Relaxed surfaces of TiSCl (Pmmn)

Miller indices refer to the conventional cell with roughly a = 3.4 Å, b = 4.9 Å, c = 7.1 Å. A slab's termination, or an adsorbate's site, needn't be the most stable one. Unless it was free, the lattice is the bulk crystal's, which may come from another functional.

A (001) slab (8 Cl, 8 S and 8 Ti atoms), relaxed in r2SCAN+rVV10:
24
Lattice="3.4401 0 0 0 9.7254 0 0 0 26.8783" pbc="T T F"
Cl 0.86 3.629 7.335
Cl 0.86 8.491 7.335
S 2.58 1.177 8.952
S 2.58 6.039 8.952
Ti 2.58 3.559 9.069
Ti 2.58 8.422 9.069
Ti 0.86 1.3 10.67
Ti 0.86 6.163 10.67
S 0.86 3.683 10.788
S 0.86 8.546 10.788
Cl 2.58 1.231 12.4
Cl 2.58 6.093 12.4
Cl 0.86 3.664 14.479
Cl 0.86 8.527 14.479
S 2.58 1.254 16.09
S 2.58 6.116 16.09
Ti 2.58 3.732 16.209
Ti 2.58 8.595 16.209
Ti 0.86 1.133 17.809
Ti 0.86 5.996 17.809
S 0.86 3.612 17.927
S 0.86 8.475 17.927
Cl 2.58 1.201 19.544
Cl 2.58 6.064 19.544
